Relaxed structures from a DFT study of SiClCH3 adsorbed on Si-terminated NiSi2(111)

They can include metastable forms and reference structures, such as a clean host or a free molecule. Learned potentials proposed many of the starting structures, and made any amorphous part.

A slab (CClH3Ni36Si73), relaxed in rev-vdW-DF2 with the first 54 atoms held:
114
Lattice="11.5344 0 0 -5.7672 9.9891 0 0 0 27.5" pbc="T T F"
Si 0 2.22 6
Si 3.845 2.22 6
Si 7.69 2.22 6
Si -1.922 5.55 6
Si 1.922 5.55 6
Si 5.767 5.55 6
Si -3.845 8.879 6
Si 0 8.879 6
Si 3.845 8.879 6
Ni 1.922 1.11 6.785
Ni 5.767 1.11 6.785
Ni 9.612 1.11 6.785
Ni 0 4.44 6.785
Ni 3.845 4.44 6.785
Ni 7.69 4.44 6.785
Ni -1.922 7.769 6.785
Ni 1.922 7.769 6.785
Ni 5.767 7.769 6.785
Si 0 0 7.57
Si 3.845 0 7.57
Si 7.69 0 7.57
Si -1.922 3.33 7.57
Si 1.922 3.33 7.57
Si 5.767 3.33 7.57
Si -3.845 6.659 7.57
Si 0 6.659 7.57
Si 3.845 6.659 7.57
Si 1.922 1.11 9.139
Si 5.767 1.11 9.139
Si 9.612 1.11 9.139
Si 0 4.44 9.139
Si 3.845 4.44 9.139
Si 7.69 4.44 9.139
Si -1.922 7.769 9.139
Si 1.922 7.769 9.139
Si 5.767 7.769 9.139
Ni 0 0 9.924
Ni 3.845 0 9.924
Ni 7.69 0 9.924
Ni -1.922 3.33 9.924
Ni 1.922 3.33 9.924
Ni 5.767 3.33 9.924
Ni -3.845 6.659 9.924
Ni 0 6.659 9.924
Ni 3.845 6.659 9.924
Si 0 2.22 10.709
Si 3.845 2.22 10.709
Si 7.69 2.22 10.709
Si -1.922 5.55 10.709
Si 1.922 5.55 10.709
Si 5.767 5.55 10.709
Si -3.845 8.879 10.709
Si 0 8.879 10.709
Si 3.845 8.879 10.709
Si -1.894 3.313 12.279
Si 1.958 3.31 12.271
Si 5.8 3.308 12.273
Si -3.809 6.642 12.273
Si 0.029 6.646 12.277
Si 3.88 6.639 12.272
Si -5.733 9.968 12.271
Si -1.889 9.97 12.268
Si 1.948 9.97 12.277
Ni 0.036 2.199 13.049
Ni 3.881 2.194 13.056
Ni 7.717 2.196 13.077
Ni -1.889 5.537 13.076
Ni 1.959 5.533 13.057
Ni 5.804 5.528 13.063
Ni -3.804 8.861 13.056
Ni 0.028 8.862 13.077
Ni 3.878 8.856 13.057
Si 9.654 1.083 13.844
Si 0.044 4.416 13.844
Si 3.882 4.414 13.841
Si 7.73 4.416 13.836
Si 5.808 7.749 13.842
Si 1.96 1.088 13.852
Si 5.799 1.088 13.873
Si 1.957 7.749 13.853
Si -1.888 7.752 13.873
Si 0.061 2.184 15.418
Si 3.875 2.17 15.435
Si 1.992 5.516 15.434
Si 5.833 5.512 15.436
Si 3.908 8.836 15.434
Si -3.786 8.878 15.435
Si 7.717 2.179 15.465
Si -1.873 5.546 15.465
Si 0.046 8.852 15.462
Ni 9.665 1.064 16.145
Ni 0.066 4.417 16.145
Ni 3.916 4.391 16.137
Ni 7.765 4.396 16.141
Ni 5.845 7.731 16.137
Ni 1.955 1.091 16.168
Ni 5.806 1.078 16.191
Ni 1.977 7.737 16.154
Ni -1.876 7.751 16.191
Si -1.815 3.267 16.836
Si 1.993 3.312 16.885
Si 0.057 6.63 16.9
Si 3.9 6.627 16.876
Si -5.717 9.937 16.885
Si -1.888 9.969 16.919
Si 1.976 9.954 16.9
Si 5.817 3.276 16.985
Si -3.773 6.641 16.985
Si 7.152 4.747 18.447
H 5.087 5.964 19.186
Cl 8.617 3.889 19.698
C 5.926 5.464 19.689
H 5.534 4.647 20.313
H 6.449 6.195 20.323

A slab (CClH3Ni36Si73), relaxed in rev-vdW-DF2 with the first 54 atoms held:
114
Lattice="11.5344 0 0 -5.7672 9.9891 0 0 0 27.5" pbc="T T F"
Si 0 2.22 6
Si 3.845 2.22 6
Si 7.69 2.22 6
Si -1.922 5.55 6
Si 1.922 5.55 6
Si 5.767 5.55 6
Si -3.845 8.879 6
Si 0 8.879 6
Si 3.845 8.879 6
Ni 1.922 1.11 6.785
Ni 5.767 1.11 6.785
Ni 9.612 1.11 6.785
Ni 0 4.44 6.785
Ni 3.845 4.44 6.785
Ni 7.69 4.44 6.785
Ni -1.922 7.769 6.785
Ni 1.922 7.769 6.785
Ni 5.767 7.769 6.785
Si 0 0 7.57
Si 3.845 0 7.57
Si 7.69 0 7.57
Si -1.922 3.33 7.57
Si 1.922 3.33 7.57
Si 5.767 3.33 7.57
Si -3.845 6.659 7.57
Si 0 6.659 7.57
Si 3.845 6.659 7.57
Si 1.922 1.11 9.139
Si 5.767 1.11 9.139
Si 9.612 1.11 9.139
Si 0 4.44 9.139
Si 3.845 4.44 9.139
Si 7.69 4.44 9.139
Si -1.922 7.769 9.139
Si 1.922 7.769 9.139
Si 5.767 7.769 9.139
Ni 0 0 9.924
Ni 3.845 0 9.924
Ni 7.69 0 9.924
Ni -1.922 3.33 9.924
Ni 1.922 3.33 9.924
Ni 5.767 3.33 9.924
Ni -3.845 6.659 9.924
Ni 0 6.659 9.924
Ni 3.845 6.659 9.924
Si 0 2.22 10.709
Si 3.845 2.22 10.709
Si 7.69 2.22 10.709
Si -1.922 5.55 10.709
Si 1.922 5.55 10.709
Si 5.767 5.55 10.709
Si -3.845 8.879 10.709
Si 0 8.879 10.709
Si 3.845 8.879 10.709
Si -1.905 3.301 12.273
Si 1.951 3.313 12.278
Si 5.793 3.315 12.276
Si -3.815 6.63 12.274
Si 0.032 6.641 12.28
Si 3.873 6.643 12.278
Si -5.733 9.969 12.268
Si -1.882 9.978 12.274
Si 1.956 9.988 12.273
Ni 0.024 2.191 13.049
Ni 3.877 2.2 13.061
Ni 7.705 2.211 13.102
Ni -1.896 5.506 13.053
Ni 1.952 5.532 13.062
Ni 5.8 5.531 13.061
Ni -3.806 8.857 13.053
Ni 0.052 8.878 13.053
Ni 3.882 8.872 13.05
Si 1.953 1.089 13.838
Si 0.035 4.405 13.85
Si -1.868 7.739 13.756
Si 5.801 7.753 13.839
Si 5.788 1.092 13.902
Si 9.637 1.095 13.867
Si 3.88 4.419 13.863
Si 7.716 4.431 13.902
Si 1.97 7.756 13.851
Si 0.046 2.174 15.429
Si 1.968 5.522 15.446
Si -3.755 8.827 15.424
Si 3.907 8.861 15.431
Si 3.885 2.208 15.458
Si 7.704 2.212 15.492
Si -1.876 5.488 15.451
Si 5.798 5.52 15.458
Si 0.078 8.871 15.452
Ni -1.782 7.691 15.989
Ni 1.969 1.064 16.13
Ni 5.831 7.75 16.13
Ni 5.776 1.082 16.23
Ni 9.639 1.093 16.174
Ni 0.056 4.371 16.154
Ni 3.877 4.421 16.172
Ni 7.719 4.447 16.231
Ni 2.009 7.753 16.155
Si -1.88 3.316 16.901
Si 1.967 3.27 16.893
Si 5.793 3.315 16.938
Si 0.075 6.613 16.86
Si 3.92 6.649 16.893
Si -5.724 9.964 16.879
Si 1.954 9.958 16.903
Si -3.745 6.731 16.986
Si -1.937 9.872 16.985
Si -2.732 8.241 18.599
H -0.463 7.828 19.583
Cl -4.283 9.1 19.779
H -1.564 6.466 19.922
C -1.495 7.562 19.852
H -1.731 7.994 20.834

A slab (CClH3Ni36Si73), relaxed in rev-vdW-DF2 with the first 54 atoms held:
114
Lattice="11.5344 0 0 -5.7672 9.9891 0 0 0 27.5" pbc="T T F"
Si 0 2.22 6
Si 3.845 2.22 6
Si 7.69 2.22 6
Si -1.922 5.55 6
Si 1.922 5.55 6
Si 5.767 5.55 6
Si -3.845 8.879 6
Si 0 8.879 6
Si 3.845 8.879 6
Ni 1.922 1.11 6.785
Ni 5.767 1.11 6.785
Ni 9.612 1.11 6.785
Ni 0 4.44 6.785
Ni 3.845 4.44 6.785
Ni 7.69 4.44 6.785
Ni -1.922 7.769 6.785
Ni 1.922 7.769 6.785
Ni 5.767 7.769 6.785
Si 0 0 7.57
Si 3.845 0 7.57
Si 7.69 0 7.57
Si -1.922 3.33 7.57
Si 1.922 3.33 7.57
Si 5.767 3.33 7.57
Si -3.845 6.659 7.57
Si 0 6.659 7.57
Si 3.845 6.659 7.57
Si 1.922 1.11 9.139
Si 5.767 1.11 9.139
Si 9.612 1.11 9.139
Si 0 4.44 9.139
Si 3.845 4.44 9.139
Si 7.69 4.44 9.139
Si -1.922 7.769 9.139
Si 1.922 7.769 9.139
Si 5.767 7.769 9.139
Ni 0 0 9.924
Ni 3.845 0 9.924
Ni 7.69 0 9.924
Ni -1.922 3.33 9.924
Ni 1.922 3.33 9.924
Ni 5.767 3.33 9.924
Ni -3.845 6.659 9.924
Ni 0 6.659 9.924
Ni 3.845 6.659 9.924
Si 0 2.22 10.709
Si 3.845 2.22 10.709
Si 7.69 2.22 10.709
Si -1.922 5.55 10.709
Si 1.922 5.55 10.709
Si 5.767 5.55 10.709
Si -3.845 8.879 10.709
Si 0 8.879 10.709
Si 3.845 8.879 10.709
Si -1.89 3.312 12.266
Si 1.957 3.313 12.275
Si 5.794 3.312 12.273
Si -3.816 6.638 12.27
Si 0.041 6.637 12.279
Si 3.877 6.636 12.274
Si -5.732 9.971 12.266
Si -1.89 9.98 12.279
Si 1.951 9.97 12.269
Ni 3.882 8.864 13.045
Ni 0.029 2.199 13.051
Ni 3.877 2.215 13.092
Ni 7.726 2.203 13.051
Ni -1.89 5.531 13.056
Ni 1.969 5.521 13.091
Ni 5.798 5.526 13.074
Ni -3.81 8.855 13.057
Ni 0.032 8.859 13.062
Si 1.954 1.084 13.836
Si 5.805 1.092 13.85
Si 9.641 1.085 13.842
Si 0.032 4.418 13.84
Si 7.73 4.418 13.846
Si 1.964 7.75 13.848
Si 5.803 7.751 13.845
Si 3.891 4.423 13.92
Si -1.885 7.747 13.853
Si 0.001 2.16 15.414
Si 7.75 2.189 15.419
Si -1.856 5.523 15.436
Si 5.834 5.522 15.447
Si -3.781 8.855 15.436
Si 0.05 8.85 15.444
Si 3.899 8.857 15.413
Si 3.882 2.21 15.481
Si 1.988 5.495 15.483
Ni 1.955 1.078 16.128
Ni 5.819 1.092 16.147
Ni 0.046 4.393 16.135
Ni 7.76 4.413 16.149
Ni 1.982 7.734 16.145
Ni 5.829 7.747 16.148
Ni 9.638 1.063 16.16
Ni -1.862 7.739 16.159
Ni 3.944 4.435 16.301
Si -1.862 3.292 16.893
Si 5.885 3.294 16.908
Si -3.781 6.636 16.88
Si 0.054 6.614 16.914
Si 3.915 6.693 16.896
Si -5.718 9.968 16.889
Si -1.882 9.961 16.913
Si 1.959 9.951 16.87
Si 1.863 3.235 16.954
Si 3.356 4.034 18.516
H 4.405 1.902 19.26
C 4.122 2.846 19.749
Cl 2.598 5.609 19.683
H 5.015 3.286 20.216
H 3.378 2.638 20.534
